Relaxed structures: CdS0.1875Se0.8125/InAs0.1875P0.75Sb0.0625 on GaSb(110)

Each layer is strained to the substrate's lattice, and an alloy is one quasirandom cell.

Bulk InAs0.1875P0.75Sb0.0625, strained in its (110) plane (3 As, 16 In, 12 P and 1 Sb atoms), relaxed in r2SCAN+rVV10:
32
Lattice="8.6394 0 0 0 12.218 0 0 0 8.3019" pbc="T T T"
In 4.32 12.092 0.91
As 2.155 4.641 0.994
P 6.486 4.637 0.991
In 4.363 6.146 1.03
In 8.597 6.128 0.977
P 2.151 10.667 1.003
P 6.489 10.668 1.003
In 0 12.165 0.992
Sb 4.326 1.541 3.116
As 8.627 1.534 3.118
In 6.563 3.194 3.114
P 4.328 7.663 3.123
As 8.634 7.667 3.123
In 2.203 9.175 3.113
In 6.439 9.185 3.119
In 2.069 3.157 3.158
P 2.153 4.639 5.241
P 6.487 4.638 5.233
In 4.322 6.11 5.2
P 2.15 10.667 5.223
P 6.489 10.669 5.222
In 8.633 12.157 5.233
In -0.001 6.09 5.251
In 4.325 12.083 5.311
In 2.166 2.982 7.228
P 4.328 1.524 7.256
P 8.632 1.53 7.257
In 6.475 3.022 7.26
P 4.327 7.667 7.256
P 8.633 7.672 7.254
In 2.149 9.103 7.264
In 6.491 9.112 7.257

A superlattice of the two layers (6 As, 32 Cd, 32 In, 24 P, 6 S, 2 Sb and 26 Se atoms), relaxed in r2SCAN:
128
Lattice="8.6394 0 0 0 12.218 0 0 0 33.6442" pbc="T T T"
Cd 4.247 6.046 0.91
Cd 4.322 0.012 0.997
Cd 8.638 0.087 0.985
S 2.14 4.502 1.025
Se 6.493 4.531 1.03
Cd 0.066 6.097 1.008
Se 2.139 10.65 1.041
Se 6.501 10.647 1.056
Cd 2.102 2.962 3.1
Se 4.312 7.536 3.126
S 0.015 1.467 3.156
Se 4.308 1.481 3.198
Cd 6.542 2.911 3.15
S 0.009 7.533 3.153
Cd 2.101 9.01 3.153
Cd 6.54 8.991 3.154
Cd 0.003 6.073 5.242
Cd 0.005 12.194 5.235
Se 2.138 4.505 5.258
Se 6.502 4.509 5.262
Cd 4.317 6.008 5.279
Se 2.136 10.612 5.261
Se 6.503 10.61 5.261
Cd 4.316 12.116 5.308
Se 0.012 1.463 7.434
Se 4.305 1.473 7.44
Cd 6.486 2.986 7.428
Se 0.007 7.54 7.442
Se 4.311 7.538 7.445
Cd 2.153 9.087 7.424
Cd 6.485 9.072 7.424
Cd 2.149 3.035 7.467
S 2.137 4.508 9.559
Se 6.497 4.513 9.59
Cd 4.257 5.949 9.579
Cd 0.057 6.01 9.607
Se 2.137 10.606 9.591
Se 6.502 10.603 9.582
Cd 4.322 12.104 9.561
Cd 8.638 12.177 9.618
Cd 2.097 2.97 11.605
S 0.012 1.473 11.682
Se 4.303 1.486 11.662
Cd 6.537 2.916 11.705
S 0.013 7.523 11.674
Se 4.311 7.53 11.709
Cd 2.101 9.007 11.707
Cd 6.543 8.977 11.679
Cd 8.637 6.035 13.748
Cd 4.322 12.09 13.746
Cd 0 12.186 13.749
Se 2.138 4.473 13.789
Se 2.132 10.605 13.819
Se 6.509 10.6 13.781
Se 6.5 4.472 13.851
Cd 4.32 5.976 13.852
Se 4.344 1.45 15.901
Se 8.629 7.612 15.896
Se 8.619 1.459 15.975
Cd 2.165 3.026 16.035
Se 4.33 7.612 15.978
Cd 6.477 3.101 16.145
Cd 2.146 9.19 16.083
Cd 6.493 9.215 16.06
As 2.157 4.708 18.042
In 4.321 12.081 18.03
P 6.487 4.727 18.098
In 8.606 6.152 18.112
P 2.149 10.721 18.095
P 6.492 10.718 18.093
In 4.358 6.159 18.212
In 0 12.147 18.158
Sb 4.325 1.642 20.15
As 8.63 1.629 20.187
In 2.067 3.256 20.217
In 6.567 3.285 20.199
P 4.326 7.758 20.219
As 8.637 7.763 20.193
In 2.205 9.263 20.201
In 6.439 9.268 20.206
In 8.635 0.027 22.304
P 2.154 4.719 22.316
P 6.488 4.723 22.317
In 0.002 6.173 22.319
In 4.321 6.189 22.284
P 2.152 10.76 22.302
P 6.489 10.761 22.303
In 4.325 12.18 22.358
P 4.328 1.609 24.319
P 8.634 1.618 24.326
In 2.167 3.068 24.306
In 6.475 3.102 24.332
P 4.326 7.753 24.327
P 8.635 7.756 24.324
In 2.15 9.19 24.334
In 6.491 9.197 24.332
In 4.32 12.181 26.283
In 0.001 0.033 26.358
As 2.156 4.719 26.381
P 6.488 4.721 26.356
In 4.364 6.225 26.393
In 8.6 6.212 26.353
P 2.151 10.758 26.367
P 6.49 10.758 26.374
Sb 4.33 1.608 28.51
As 8.623 1.605 28.489
In 2.069 3.222 28.542
In 6.563 3.269 28.465
P 4.33 7.757 28.467
As 8.632 7.757 28.495
In 2.203 9.262 28.466
In 6.438 9.28 28.488
In 4.32 6.201 30.532
In 8.637 0.017 30.617
P 2.154 4.738 30.607
P 6.485 4.735 30.567
In 8.637 6.181 30.629
P 6.486 10.748 30.613
P 2.152 10.755 30.577
In 4.32 12.173 30.738
In 2.162 3.05 32.545
In 6.475 3.014 32.48
In 2.148 9.095 32.516
In 6.489 9.073 32.547
P 0.006 1.626 32.607
P 4.308 7.69 32.608
P 4.313 1.62 32.675
P 0.009 7.69 32.676
